Relaxed point defects in HfTiO4 (P21212)

Each is one defect in a periodic cell, named by the atoms that it adds and removes. Nearby atoms may have rearranged, and its site needn't be the most stable one. Unless it was free, the lattice is the bulk crystal's, which may come from another functional.

One interstitial F atom (FHf16O64Ti16, charge +3), loosely relaxed in r2SCAN:
97
Lattice="-9.4136 0 5.6351 -9.4136 0 -5.6351 0 -10.1652 5.6351" pbc="T T T"
Hf -9.447 -0.047 -5.142
O -8.262 -0.894 -3.549
Ti -9.348 -2.54 -3.208
Ti -11.732 -0.031 -2.387
Ti -6.997 -0.039 -2.393
O -8.11 -3.464 -2.108
O -10.611 -1.678 -2.094
O -5.9 -1.692 -2.114
O -3.367 -0.838 -0.856
O -8.047 -5.929 -0.826
O -10.734 -4.344 -0.809
O -5.977 -4.297 -0.845
O -12.76 -0.856 -0.838
O -8.047 -0.864 -0.837
Hf -11.731 -2.579 -0.456
Hf -7.013 -2.576 -0.45
Hf -14.216 -5.027 0.332
Hf -9.353 -5.104 0.45
Hf -4.694 -0.066 0.414
Hf -14.088 -0.03 0.435
Hf -9.372 -0.019 0.415
Hf -4.67 -5.09 0.475
F -8.208 -8.516 0.793
O -10.237 -7.01 0.77
O -5.703 -6.826 0.812
O -13.05 -3.439 0.813
O -8.339 -3.414 0.807
O -3.628 -3.388 0.843
O -15.115 -1.767 0.816
O -5.704 -1.765 0.825
O -10.408 -1.745 0.813
O -0.999 -1.719 0.845
O -12.041 -6.104 1.003
O -10.434 -9.285 2.118
O -5.781 -9.308 2.092
O -12.79 -6.107 2.109
O -8.294 -6.032 2.101
O -3.552 -6.005 2.092
O -15.15 -4.254 2.077
O -10.444 -4.224 2.131
O -5.793 -4.219 2.093
O -1.046 -4.189 2.111
O -12.973 -0.945 2.074
O -8.287 -0.909 2.088
O -3.564 -0.916 2.089
Ti -14.178 -7.86 2.368
Ti -4.701 -7.656 2.397
Ti -14.083 -2.552 2.359
Ti -9.389 -2.551 2.381
Ti -4.683 -2.544 2.422
Ti -9.409 -7.615 2.546
Ti -16.431 -5.063 3.227
Ti -7.057 -5.091 3.195
Ti -2.291 -5.076 3.188
Ti -11.714 -0.06 3.192
Ti -7.115 -0.051 3.264
O -3.436 -8.558 3.52
O -12.844 -8.549 3.53
O -8.115 -8.539 3.53
O -15.28 -6.761 3.494
O -1.229 -6.764 3.538
O -5.934 -6.743 3.52
Ti -11.593 -4.909 3.47
O -3.428 -3.455 3.531
O -8.153 -3.438 3.52
O -10.631 -1.67 3.538
O -5.951 -1.656 3.531
O -10.617 -6.723 3.564
O -12.792 -3.443 3.555
O -3.505 -5.957 4.67
O -6.039 -4.222 4.749
O -15.395 -9.366 4.786
O -5.99 -9.362 4.797
O -1.294 -9.381 4.816
O -10.7 -9.338 4.799
O -12.756 -5.903 4.79
O -8.054 -5.925 4.815
O -8.099 -0.804 4.813
O -10.642 -4.21 4.879
Hf -16.316 -7.586 5.043
Hf -2.377 -7.703 5.095
Hf -11.76 -7.647 5.209
Hf -7.011 -7.643 5.185
Hf -11.77 -2.495 5.24
Hf -7.075 -2.522 5.167
Hf -9.306 -5.126 6.163
O -13.063 -8.485 6.46
O -8.347 -8.463 6.45
O -3.661 -8.507 6.464
O -10.424 -6.806 6.465
O -5.65 -6.806 6.454
O -8.33 -3.369 6.477
O -10.485 -9.3 7.727
O -5.822 -9.341 7.7
O -8.252 -5.999 7.75
Ti -9.408 -7.666 8.03
O -8.138 -8.529 9.174

One interstitial F atom (FHf16O64Ti16, atomic moments summing to 0.9 μB), loosely relaxed in r2SCAN:
97
Lattice="-9.4136 0 5.6351 -9.4136 0 -5.6351 0 -10.1652 5.6351" pbc="T T T"
Hf -9.372 -0.011 -5.146
O -8.517 -0.95 -3.396
Ti -9.464 -2.547 -3.241
Ti -11.782 -0.009 -2.401
Ti -7.088 -0.031 -2.366
O -6.004 -1.674 -2.173
O -8.191 -3.453 -2.113
O -10.752 -1.677 -2.102
O -6.029 -4.258 -0.854
O -3.408 -0.832 -0.85
O -8.086 -5.892 -0.827
O -10.742 -4.233 -0.827
O -12.849 -0.785 -0.79
O -8.104 -0.821 -0.837
Hf -7.068 -2.55 -0.489
Hf -11.811 -2.509 -0.444
Hf -14.123 -5.118 0.433
Hf -9.411 -5.075 0.449
Hf -4.719 -5.081 0.409
Hf -9.42 0.001 0.468
Hf -4.707 -0.017 0.466
O -8.555 -8.3 0.699
O -15.051 -1.832 0.739
O -5.726 -6.843 0.84
O -13.045 -3.443 0.837
O -8.379 -3.353 0.805
O -3.69 -3.371 0.797
O -10.45 -1.724 0.808
O -5.748 -1.744 0.792
O -1.055 -1.725 0.793
O -10.53 -6.721 0.852
O -10.531 -9.264 2.101
O -13.041 -5.991 2.102
O -8.314 -5.957 2.087
O -3.556 -5.907 2.064
O -15.234 -4.217 2.08
O -10.503 -4.184 2.102
O -5.812 -4.213 2.075
O -1.135 -4.234 2.077
O -12.986 -0.934 2.078
O -8.312 -0.889 2.096
O -3.619 -0.901 2.102
Ti -14.105 -2.565 2.348
Ti -14.129 -7.631 2.396
Ti -9.443 -7.614 2.354
Ti -4.569 -7.455 2.418
Ti -4.72 -2.566 2.383
Ti -9.399 -2.544 2.381
O -5.42 -9.277 2.521
Ti -16.492 -5.072 3.205
Ti -11.771 -5.086 3.209
Ti -7.06 -5.095 3.219
Ti -11.737 -0.038 3.236
Ti -2.306 -5.048 3.283
O -8.118 -8.513 3.442
O -12.864 -8.512 3.505
O -3.409 -8.493 3.514
O -15.383 -6.727 3.52
O -10.665 -6.731 3.519
O -5.928 -6.709 3.537
O -1.229 -6.737 3.539
O -12.878 -3.45 3.517
O -8.157 -3.435 3.514
O -3.478 -3.437 3.539
O -10.666 -1.665 3.515
O -5.967 -1.668 3.499
O -15.364 -9.297 4.713
O -10.73 -9.359 4.801
O -1.319 -9.39 4.831
O -12.807 -5.912 4.792
O -8.107 -5.918 4.789
O -3.395 -5.947 4.786
O -10.744 -4.272 4.795
O -6.03 -4.283 4.797
O -8.081 -0.824 4.813
O -6.089 -9.4 4.87
Hf -16.475 -7.623 5.141
Hf -7.06 -7.632 5.146
Hf -11.767 -7.634 5.152
Hf -2.327 -7.649 5.191
Hf -11.779 -2.551 5.157
Hf -7.058 -2.566 5.156
Hf -14.166 -10.144 6.132
Hf -9.424 -5.093 6.069
O -3.677 -8.455 6.439
O -13.082 -8.434 6.44
O -8.387 -8.44 6.422
O -10.452 -6.82 6.444
O -5.753 -6.827 6.441
O -8.39 -3.37 6.439
F -16.271 -9.887 6.901
O -10.509 -9.288 7.74
O -5.816 -9.288 7.709
O -8.323 -5.976 7.719
Ti -9.41 -7.618 8.016
Ti -7.039 -10.164 8.862
O -8.154 -8.512 9.138

One interstitial F atom (FHf16O64Ti16, charge +2, atomic moments summing to 0.9 μB), loosely relaxed in r2SCAN:
97
Lattice="-9.4136 0 5.6351 -9.4136 0 -5.6351 0 -10.1652 5.6351" pbc="T T T"
Hf -9.461 -0.08 -5.163
O -8.277 -0.902 -3.559
Ti -9.378 -2.584 -3.225
Ti -11.727 -0.027 -2.386
Ti -7.027 -0.032 -2.416
O -8.114 -3.461 -2.117
O -10.617 -1.678 -2.114
O -5.902 -1.687 -2.136
O -5.96 -4.291 -0.858
O -3.354 -0.859 -0.86
O -8.03 -5.92 -0.845
O -10.709 -4.327 -0.798
O -12.753 -0.853 -0.837
O -8.045 -0.855 -0.847
Hf -11.721 -2.584 -0.464
Hf -6.996 -2.569 -0.469
Hf -14.169 -5.082 0.331
Hf -9.326 -5.101 0.437
Hf -4.671 -0.053 0.391
Hf -14.08 -0.022 0.436
Hf -9.368 -0.019 0.418
Hf -4.665 -5.092 0.476
O -10.206 -6.966 0.737
F -8.198 -8.564 0.786
O -5.701 -6.83 0.804
O -13.047 -3.442 0.8
O -8.304 -3.397 0.8
O -3.623 -3.377 0.822
O -15.104 -1.758 0.805
O -5.685 -1.751 0.802
O -10.398 -1.744 0.801
O -1.014 -1.749 0.818
O -12.147 -5.97 1.487
O -10.448 -9.284 2.088
O -5.776 -9.307 2.087
O -8.268 -6.025 2.095
O -3.557 -6.007 2.089
O -15.17 -4.243 2.058
O -10.384 -4.178 2.12
O -5.778 -4.213 2.095
O -1.055 -4.208 2.107
O -12.969 -0.933 2.078
O -8.27 -0.896 2.077
O -3.565 -0.897 2.092
Ti -14.086 -2.544 2.349
Ti -14.23 -7.891 2.386
Ti -4.684 -7.661 2.411
O -13.165 -6.011 2.402
Ti -9.376 -2.55 2.384
Ti -4.659 -2.538 2.404
Ti -9.424 -7.6 2.482
Ti -16.44 -5.065 3.21
Ti -7.041 -5.088 3.198
Ti -2.326 -5.121 3.213
Ti -11.722 -0.014 3.208
Ti -11.631 -4.972 3.339
Ti -7.111 -0.071 3.27
O -12.853 -8.542 3.532
O -8.124 -8.535 3.492
O -3.424 -8.544 3.547
O -15.326 -6.781 3.492
O -1.219 -6.768 3.528
O -10.623 -6.744 3.55
O -5.922 -6.747 3.515
O -12.787 -3.452 3.505
O -3.421 -3.451 3.519
O -8.118 -3.439 3.521
O -10.609 -1.654 3.53
O -5.938 -1.667 3.528
O -3.413 -5.952 4.722
O -15.38 -9.354 4.776
O -5.989 -9.365 4.786
O -1.302 -9.367 4.822
O -10.695 -9.345 4.791
O -8.058 -5.924 4.802
O -10.648 -4.251 4.804
O -6.008 -4.254 4.765
O -8.083 -0.83 4.816
O -12.714 -5.892 4.866
Hf -16.336 -7.591 5.06
Hf -11.757 -7.642 5.211
Hf -7.022 -7.648 5.157
Hf -2.327 -7.638 5.181
Hf -7.047 -2.556 5.168
Hf -11.755 -2.549 5.174
Hf -9.342 -5.122 6.12
O -8.343 -8.463 6.438
O -5.674 -6.836 6.44
O -13.048 -8.487 6.471
O -3.661 -8.473 6.485
O -10.41 -6.82 6.461
O -8.34 -3.38 6.46
O -5.839 -9.375 7.685
O -10.479 -9.298 7.723
O -8.259 -5.995 7.735
Ti -9.394 -7.657 8.027
O -8.141 -8.542 9.175

One interstitial F atom (FHf32O128Ti32, charge -1), loosely relaxed in r2SCAN:
193
Lattice="9.4136 10.1652 0 9.4136 -10.1652 0 9.4136 0 -11.2701" pbc="T T T"
Hf 14.137 -5.104 -10.808
Hf 18.816 -5.054 -10.813
Hf 18.829 0.004 -10.802
Hf 23.544 0.001 -10.802
Hf 14.12 5.079 -10.803
Hf 18.832 5.078 -10.808
Hf 9.544 -0.018 -10.724
Hf 14.01 0.035 -10.74
O 19.672 -8.243 -10.567
O 13.189 -1.837 -10.517
O 15.156 1.723 -10.459
O 17.805 3.351 -10.451
O 15.148 6.811 -10.453
O 17.804 8.455 -10.462
O 17.697 -6.696 -10.393
O 15.208 -3.419 -10.421
O 19.86 -3.344 -10.449
O 17.791 -1.712 -10.443
O 22.499 -1.713 -10.444
O 19.873 1.717 -10.446
O 24.58 1.718 -10.442
O 13.079 3.349 -10.44
O 22.507 3.349 -10.447
O 19.868 6.801 -10.445
F 11.734 0.125 -10.116
O 19.926 -5.935 -9.161
O 13.023 -4.215 -9.161
O 22.433 -4.195 -9.164
O 15.242 -0.911 -9.158
O 19.936 -0.881 -9.159
O 24.634 -0.889 -9.156
O 17.74 0.889 -9.156
O 22.436 0.885 -9.159
O 15.264 4.238 -9.177
O 19.937 4.194 -9.164
O 17.689 5.925 -9.182
O 17.732 -9.257 -9.146
O 15.209 -5.975 -9.138
O 17.735 -4.172 -9.143
Ti 18.796 -7.595 -8.903
Ti 14.149 -2.552 -8.891
Ti 18.83 -2.534 -8.856
Ti 23.538 -2.546 -8.864
O 10.265 -0.97 -8.915
O 13.335 0.931 -8.881
Ti 18.833 2.545 -8.862
Ti 23.538 2.537 -8.857
Ti 14.179 2.561 -8.838
Ti 18.781 7.595 -8.846
Ti 11.774 0.01 -8.066
Ti 11.771 -5.075 -8.032
Ti 16.477 -5.078 -8.034
Ti 7.063 -0.016 -8.02
Ti 16.481 0.017 -8.022
Ti 21.186 0 -8.031
Ti 11.772 5.076 -8.031
Ti 16.479 5.08 -8.017
O 12.838 -1.657 -7.801
O 10.716 1.66 -7.826
O 15.372 -8.511 -7.731
O 12.87 -6.739 -7.735
O 17.574 -6.721 -7.727
O 10.65 -3.456 -7.721
O 15.377 -3.431 -7.731
O 20.087 -3.423 -7.737
O 8.066 -1.684 -7.721
O 22.287 -1.655 -7.738
O 17.587 -1.649 -7.729
O 15.495 1.693 -7.718
O 20.086 1.656 -7.738
O 17.61 3.441 -7.72
O 12.89 3.452 -7.723
O 15.352 6.727 -7.723
O 12.811 -4.252 -6.452
O 15.437 -0.816 -6.452
O 20.155 -0.819 -6.451
O 8.105 0.822 -6.45
O 22.22 0.822 -6.454
O 10.729 4.255 -6.456
O 15.444 -5.9 -6.443
O 17.511 -4.258 -6.446
O 10.758 -0.794 -6.428
O 12.778 0.8 -6.418
O 17.53 0.812 -6.432
O 15.45 4.246 -6.436
O 20.153 4.262 -6.44
O 12.805 5.903 -6.441
O 17.511 5.921 -6.438
O 15.433 9.355 -6.436
Hf 16.474 -7.625 -6.093
Hf 11.766 -2.531 -6.111
Hf 16.481 -2.535 -6.095
Hf 21.184 -2.545 -6.092
Hf 11.775 2.538 -6.108
Hf 16.506 2.538 -6.067
Hf 21.187 2.546 -6.091
Hf 16.456 7.627 -6.073
Hf 9.427 -5.063 -5.172
Hf 14.127 -5.072 -5.175
Hf 4.698 0.007 -5.165
Hf 9.417 0 -5.165
Hf 14.126 0.001 -5.165
Hf 18.847 -0.005 -5.163
Hf 9.414 5.076 -5.177
Hf 14.119 5.065 -5.174
O 13.091 -6.793 -4.813
O 15.167 -3.356 -4.809
O 10.456 -3.342 -4.809
O 8.374 -1.721 -4.802
O 13.098 -1.726 -4.822
O 17.8 -1.723 -4.81
O 5.742 1.725 -4.81
O 10.441 1.729 -4.825
O 15.168 1.724 -4.801
O 19.867 1.726 -4.813
O 13.086 3.346 -4.811
O 8.374 3.361 -4.807
O 17.814 3.381 -4.792
O 10.451 6.796 -4.816
O 15.145 6.789 -4.795
O 13.09 8.442 -4.814
O 13.01 -9.269 -3.549
O 10.526 -5.956 -3.523
O 15.221 -5.966 -3.521
O 8.314 -4.192 -3.51
O 13.027 -4.182 -3.526
O 17.732 -4.199 -3.525
O 5.802 -0.888 -3.51
O 10.51 -0.882 -3.511
O 15.235 -0.881 -3.514
O 19.943 -0.897 -3.54
O 8.306 0.884 -3.514
O 13.033 0.884 -3.51
O 17.74 0.891 -3.51
O 10.517 4.185 -3.528
O 15.23 4.194 -3.512
O 13.019 5.958 -3.525
Ti 14.114 -7.62 -3.236
Ti 9.4 -2.534 -3.223
Ti 14.137 -2.532 -3.231
Ti 18.834 -2.546 -3.237
Ti 9.406 2.533 -3.232
Ti 14.143 2.533 -3.222
Ti 18.837 2.55 -3.233
Ti 14.12 7.616 -3.234
Ti 7.062 -5.082 -2.368
Ti 11.771 -5.058 -2.403
Ti 2.362 -0.004 -2.394
Ti 7.037 0.009 -2.37
Ti 11.772 0 -2.392
Ti 16.505 -0.004 -2.368
Ti 7.062 5.084 -2.398
Ti 11.773 5.059 -2.406
O 10.674 -8.51 -2.118
O 8.188 -6.735 -2.08
O 12.864 -6.711 -2.112
O 5.947 -3.426 -2.087
O 10.665 -3.41 -2.103
O 15.379 -3.428 -2.106
O 3.456 -1.657 -2.115
O 12.874 -1.651 -2.106
O 17.576 -1.672 -2.115
O 8.143 -1.643 -2.092
O 5.966 1.673 -2.116
O 10.67 1.652 -2.108
O 15.4 1.65 -2.09
O 8.166 3.432 -2.104
O 12.88 3.414 -2.105
O 10.674 6.711 -2.116
O 3.442 0.88 -0.905
O 10.703 9.294 -0.88
O 10.735 -5.864 -0.823
O 12.809 -4.252 -0.816
O 8.084 -4.228 -0.813
O 5.987 -0.769 -0.762
O 10.737 -0.814 -0.813
O 15.442 -0.827 -0.813
O 8.098 0.826 -0.813
O 12.809 0.817 -0.813
O 17.549 0.769 -0.764
O 15.456 4.235 -0.813
O 6.027 4.266 -0.817
O 10.736 4.253 -0.82
O 8.099 5.901 -0.818
O 12.812 5.872 -0.824
Hf 11.759 -7.591 -0.483
Hf 11.774 -2.534 -0.451
Hf 11.772 2.535 -0.453
Hf 11.772 7.587 -0.482
Hf 7.028 -2.501 -0.439
Hf 16.486 -2.538 -0.445
Hf 7.058 2.541 -0.449
Hf 16.523 2.506 -0.434

One interstitial F atom (FHf32O128Ti32, charge +1), relaxed in r2SCAN:
193
Lattice="9.4136 10.1652 0 9.4136 -10.1652 0 9.4136 0 -11.2701" pbc="T T T"
Hf 14.131 -5.094 -10.825
Hf 18.837 -5.084 -10.84
Hf 9.367 -0.079 -10.819
Hf 14.129 -0.001 -10.805
Hf 18.824 -0.006 -10.806
Hf 23.502 -0.021 -10.813
Hf 14.131 5.092 -10.815
Hf 18.826 5.074 -10.816
O 19.852 -3.374 -10.459
O 13.093 -1.726 -10.453
F 10.578 1.679 -10.528
O 15.158 1.721 -10.452
O 24.384 1.798 -10.547
O 13.095 3.36 -10.466
O 15.157 6.81 -10.456
O 17.824 8.4 -10.491
O 17.917 -6.893 -10.375
O 15.158 -3.37 -10.443
O 17.79 -1.73 -10.445
O 22.473 -1.736 -10.448
O 19.856 1.717 -10.448
O 17.79 3.36 -10.446
O 22.435 3.419 -10.42
O 19.876 6.784 -10.44
O 16.963 -9.385 -9.782
O 15.234 -5.978 -9.162
O 20.007 -5.909 -9.199
O 13.028 -4.191 -9.159
O 17.726 -4.221 -9.168
O 22.445 -4.202 -9.165
O 10.559 -0.909 -9.2
O 15.222 -0.891 -9.162
O 19.924 -0.901 -9.159
O 13.019 0.886 -9.164
O 17.721 0.884 -9.162
O 22.415 0.886 -9.155
O 15.229 4.195 -9.166
O 19.919 4.194 -9.156
O 17.731 5.97 -9.159
O 24.55 -0.909 -9.134
Ti 18.823 -2.557 -8.87
Ti 14.102 -2.538 -8.889
Ti 23.544 -2.515 -8.86
O 8.726 0.923 -8.93
Ti 14.132 2.536 -8.869
Ti 18.828 2.538 -8.866
Ti 23.503 2.533 -8.894
Ti 18.847 7.591 -8.865
Ti 18.926 -7.346 -8.681
Ti 11.777 -5.097 -8.04
Ti 16.413 -5.016 -8.031
Ti 7.034 -0.001 -7.993
Ti 11.781 -0.018 -8.038
Ti 16.479 -0.006 -8.034
Ti 21.169 -0.012 -8.028
Ti 11.855 5.126 -7.994
Ti 16.475 5.074 -8.033
O 15.39 -8.488 -7.765
O 8.149 -1.636 -7.779
O 10.716 1.688 -7.763
O 12.862 -6.733 -7.742
O 17.59 -6.68 -7.657
O 10.664 -3.428 -7.735
O 15.366 -3.416 -7.734
O 20.089 -3.435 -7.735
O 12.87 -1.654 -7.739
O 17.575 -1.661 -7.742
O 22.266 -1.664 -7.726
O 20.073 1.648 -7.737
O 15.371 1.656 -7.739
O 12.898 3.439 -7.73
O 17.576 3.429 -7.734
O 15.37 6.728 -7.741
O 15.422 -5.895 -6.459
O 12.797 -4.252 -6.458
O 10.721 -0.815 -6.469
O 15.443 -0.812 -6.45
O 20.143 -0.822 -6.452
O 17.512 0.821 -6.464
O 22.215 0.819 -6.452
O 10.698 4.214 -6.494
O 20.148 4.265 -6.452
O 17.514 5.912 -6.456
O 15.42 9.342 -6.487
O 17.497 -4.247 -6.449
O 8.055 0.82 -6.414
O 12.806 0.814 -6.449
O 15.45 4.265 -6.443
O 12.8 5.894 -6.428
Hf 16.451 -7.611 -6.072
Hf 11.762 -2.537 -6.086
Hf 16.48 -2.525 -6.072
Hf 21.166 -2.534 -6.081
Hf 11.794 2.539 -6.073
Hf 16.479 2.537 -6.086
Hf 21.179 2.542 -6.093
Hf 16.471 7.615 -6.106
Hf 9.412 -5.088 -5.175
Hf 14.111 -5.07 -5.179
Hf 4.686 -0.022 -5.171
Hf 9.413 0.002 -5.167
Hf 14.126 0.004 -5.168
Hf 18.828 0.012 -5.179
Hf 9.409 5.073 -5.193
Hf 14.144 5.075 -5.144
O 13.095 -6.803 -4.827
O 10.444 -3.364 -4.813
O 15.152 -3.354 -4.812
O 8.374 -1.725 -4.825
O 13.082 -1.713 -4.811
O 17.8 -1.713 -4.808
O 5.733 1.703 -4.813
O 10.449 1.721 -4.821
O 15.157 1.725 -4.802
O 19.864 1.727 -4.812
O 8.37 3.362 -4.806
O 13.094 3.367 -4.796
O 17.788 3.365 -4.797
O 10.442 6.789 -4.815
O 15.162 6.811 -4.812
O 13.081 8.432 -4.806
O 17.717 0.9 -3.571
O 13.021 -9.283 -3.533
O 10.517 -5.971 -3.527
O 15.236 -5.976 -3.546
O 8.31 -4.205 -3.515
O 13.012 -4.183 -3.539
O 17.724 -4.2 -3.533
O 5.81 -0.894 -3.53
O 10.509 -0.892 -3.532
O 15.225 -0.888 -3.519
O 19.934 -0.892 -3.531
O 8.313 0.887 -3.521
O 13.025 0.889 -3.517
O 10.523 4.193 -3.541
O 15.23 4.189 -3.503
O 13.026 5.968 -3.519
Ti 14.161 -7.635 -3.278
Ti 18.826 -2.552 -3.237
Ti 9.391 -2.542 -3.249
Ti 14.121 -2.527 -3.24
Ti 9.418 2.542 -3.236
Ti 14.135 2.527 -3.208
Ti 18.822 2.535 -3.222
Ti 14.13 7.614 -3.22
Ti 7.075 -5.114 -2.369
Ti 11.743 -5.03 -2.426
Ti 2.355 -0.016 -2.41
Ti 7.064 -0.004 -2.399
Ti 11.759 0.001 -2.396
Ti 16.498 0.017 -2.411
Ti 7.071 5.072 -2.403
Ti 11.769 5.075 -2.4
O 10.69 -8.508 -2.12
O 8.181 -6.746 -2.059
O 12.903 -6.711 -2.14
O 5.953 -3.451 -2.09
O 10.657 -3.43 -2.113
O 15.367 -3.429 -2.109
O 3.454 -1.658 -2.102
O 8.154 -1.66 -2.111
O 12.872 -1.653 -2.1
O 17.577 -1.656 -2.115
O 5.963 1.656 -2.115
O 10.663 1.656 -2.11
O 15.401 1.656 -2.085
O 8.166 3.428 -2.106
O 12.883 3.427 -2.088
O 10.667 6.733 -2.105
O 17.631 0.848 -0.947
O 10.736 -5.917 -0.837
O 8.103 -4.257 -0.816
O 12.794 -4.268 -0.823
O 6.024 -0.823 -0.821
O 10.718 -0.829 -0.826
O 15.48 -0.779 -0.785
O 3.401 0.81 -0.827
O 8.091 0.814 -0.817
O 12.772 0.806 -0.821
O 15.5 4.223 -0.767
O 6.027 4.26 -0.825
O 10.726 4.258 -0.831
O 8.096 5.898 -0.825
O 12.807 5.905 -0.82
O 10.723 9.349 -0.812
Hf 11.9 -7.564 -0.606
Hf 16.453 -2.555 -0.489
Hf 7.055 -2.541 -0.454
Hf 11.757 -2.543 -0.461
Hf 7.066 2.54 -0.458
Hf 11.765 2.542 -0.45
Hf 11.767 7.617 -0.459
Hf 16.517 2.477 -0.383

One interstitial H atom (HHf16O64Ti16, charge +1), loosely relaxed in r2SCAN:
97
Lattice="-9.4136 0 5.6351 -9.4136 0 -5.6351 0 -10.1652 5.6351" pbc="T T T"
Hf -9.426 -0.007 -5.196
O -8.315 -0.891 -3.546
Ti -9.43 -2.537 -3.233
Ti -11.821 -0.015 -2.368
Ti -7.077 -0.002 -2.404
O -8.175 -3.434 -2.105
O -5.958 -1.651 -2.103
O -10.677 -1.645 -2.108
O -8.109 -5.917 -0.839
O -6.042 -4.263 -0.819
O -10.737 -4.25 -0.838
O -12.816 -0.816 -0.825
O -8.105 -0.821 -0.838
O -3.388 -0.834 -0.83
Hf -11.778 -2.543 -0.462
Hf -7.062 -2.537 -0.458
Hf -9.434 -5.07 0.407
Hf -9.425 -0.007 0.449
Hf -14.09 -5.097 0.506
Hf -4.733 -5.104 0.453
O -8.395 -8.444 0.798
O -10.443 -6.79 0.827
O -13.082 -3.357 0.828
O -8.387 -3.37 0.817
O -3.698 -3.377 0.807
O -15.154 -1.702 0.838
O -10.456 -1.733 0.82
O -5.748 -1.709 0.82
O -1.044 -1.725 0.818
O -5.897 -6.766 0.85
H -7.332 -6.375 1.598
O -8.16 -6.001 2.04
O -10.53 -9.284 2.1
O -5.816 -9.269 2.107
O -13.01 -5.978 2.108
O -3.626 -5.972 2.097
O -15.222 -4.187 2.114
O -10.48 -4.228 2.108
O -5.805 -4.194 2.125
O -1.119 -4.19 2.099
O -13.014 -0.879 2.102
O -8.311 -0.905 2.087
O -3.61 -0.889 2.101
Ti -9.493 -7.725 2.39
Ti -14.133 -7.638 2.389
Ti -4.71 -7.641 2.428
Ti -9.413 -2.555 2.384
Ti -14.122 -2.534 2.406
Ti -4.706 -2.542 2.382
Ti -16.485 -5.07 3.234
Ti -11.763 -5.077 3.242
Ti -2.374 -5.088 3.22
Ti -11.751 -0.02 3.234
Ti -7.047 -0.04 3.2
Ti -6.968 -4.98 3.393
O -12.877 -8.516 3.526
O -8.172 -8.514 3.517
O -3.472 -8.508 3.533
O -15.368 -6.742 3.522
O -10.651 -6.744 3.521
O -1.259 -6.734 3.523
O -12.859 -3.435 3.518
O -8.149 -3.425 3.548
O -3.466 -3.425 3.519
O -10.662 -1.662 3.524
O -5.966 -1.661 3.528
O -5.943 -6.712 3.551
O -15.434 -9.368 4.795
O -10.747 -9.343 4.814
O -6.035 -9.338 4.803
O -1.329 -9.341 4.807
O -12.816 -5.907 4.81
O -8.095 -5.89 4.813
O -3.389 -5.894 4.815
O -10.737 -4.271 4.808
O -8.106 -0.813 4.8
O -6.004 -4.222 4.854
Hf -16.5 -7.672 5.084
Hf -11.772 -7.619 5.175
Hf -7.075 -7.624 5.172
Hf -2.351 -7.616 5.173
Hf -11.777 -2.553 5.181
Hf -7.075 -2.493 5.22
Hf -4.706 -10.161 6.068
Hf -14.126 -10.146 6.109
Hf -9.419 -5.08 6.102
O -13.134 -8.395 6.441
O -8.396 -8.45 6.44
O -3.674 -8.444 6.448
O -10.458 -6.799 6.453
O -5.749 -6.804 6.456
O -8.383 -3.362 6.462
O -10.536 -9.282 7.728
O -5.814 -9.283 7.726
O -8.314 -5.972 7.738
Ti -9.426 -7.624 8.019
O -8.178 -8.535 9.13

One interstitial H atom (HHf16O64Ti16, charge -1), loosely relaxed in r2SCAN:
97
Lattice="-9.4136 0 5.6351 -9.4136 0 -5.6351 0 -10.1652 5.6351" pbc="T T T"
Hf -9.276 -0.014 -5.011
O -8.463 -1.116 -3.392
Ti -9.513 -2.628 -3.225
Ti -7.095 -0.006 -2.528
Ti -11.77 -0.005 -2.402
O -8.188 -3.481 -2.091
O -10.739 -1.677 -2.108
O -5.964 -1.67 -2.138
O -8.096 -5.874 -0.836
O -10.732 -4.228 -0.832
O -6.02 -4.25 -0.829
O -12.81 -0.806 -0.817
O -8.106 -0.805 -0.834
O -3.4 -0.832 -0.821
Hf -7.064 -2.518 -0.492
Hf -11.782 -2.529 -0.446
Hf -4.706 -5.071 0.45
Hf -9.41 -5.047 0.431
Hf -14.114 -5.106 0.456
Hf -9.403 -0.001 0.455
O -8.552 -8.224 0.683
O -5.739 -6.796 0.817
O -13.1 -3.373 0.811
O -8.373 -3.337 0.813
O -3.676 -3.348 0.814
O -15.166 -1.69 0.829
O -10.448 -1.714 0.817
O -5.753 -1.716 0.812
O -1.045 -1.729 0.826
O -10.532 -6.688 0.867
H -7.439 -9.739 1.534
O -10.499 -9.262 2.134
O -13.035 -5.965 2.115
O -8.31 -5.92 2.098
O -3.578 -5.943 2.089
O -1.153 -4.281 2.074
O -15.233 -4.195 2.085
O -10.519 -4.167 2.103
O -5.81 -4.191 2.102
O -12.98 -0.904 2.11
O -8.302 -0.876 2.123
O -3.613 -0.885 2.106
O -5.59 -9.247 2.191
Ti -14.129 -7.629 2.392
Ti -9.411 -7.552 2.367
Ti -4.677 -7.639 2.403
Ti -14.101 -2.524 2.399
Ti -9.411 -2.541 2.405
Ti -4.704 -2.535 2.398
Ti -16.491 -5.05 3.216
Ti -11.77 -5.07 3.223
Ti -7.041 -5.078 3.235
Ti -2.382 -5.118 3.257
Ti -7.058 -0.006 3.257
O -8.149 -8.48 3.446
O -12.871 -8.508 3.524
O -3.366 -8.509 3.548
O -15.368 -6.737 3.515
O -10.661 -6.704 3.535
O -5.937 -6.717 3.518
O -12.871 -3.431 3.523
O -8.156 -3.421 3.533
O -3.482 -3.44 3.535
O -10.65 -1.674 3.533
O -5.957 -1.659 3.54
O -1.218 -6.75 3.551
O -10.73 -9.35 4.814
O -6.023 -9.348 4.787
O -12.803 -5.896 4.809
O -8.094 -5.918 4.791
O -3.375 -5.94 4.825
O -10.738 -4.262 4.804
O -6.02 -4.27 4.818
O -1.274 -9.406 4.885
O -15.446 -9.332 4.858
O -8.083 -0.831 4.852
Hf -16.469 -7.584 5.141
Hf -7.053 -7.647 5.135
Hf -2.295 -7.671 5.205
Hf -11.755 -7.617 5.151
Hf -7.062 -2.564 5.197
Hf -11.757 -2.532 5.179
Hf -4.726 -10.162 6.072
Hf -14.098 -10.142 6.116
Hf -9.422 -5.114 6.064
O -13.048 -8.418 6.448
O -8.366 -8.446 6.427
O -10.439 -6.836 6.448
O -5.746 -6.822 6.436
O -8.395 -3.408 6.446
O -3.668 -8.454 6.456
O -8.306 -5.977 7.724
O -10.487 -9.285 7.761
O -5.805 -9.289 7.754
Ti -9.402 -7.624 8.029
Ti -11.725 -10.147 8.919
O -8.138 -8.511 9.138
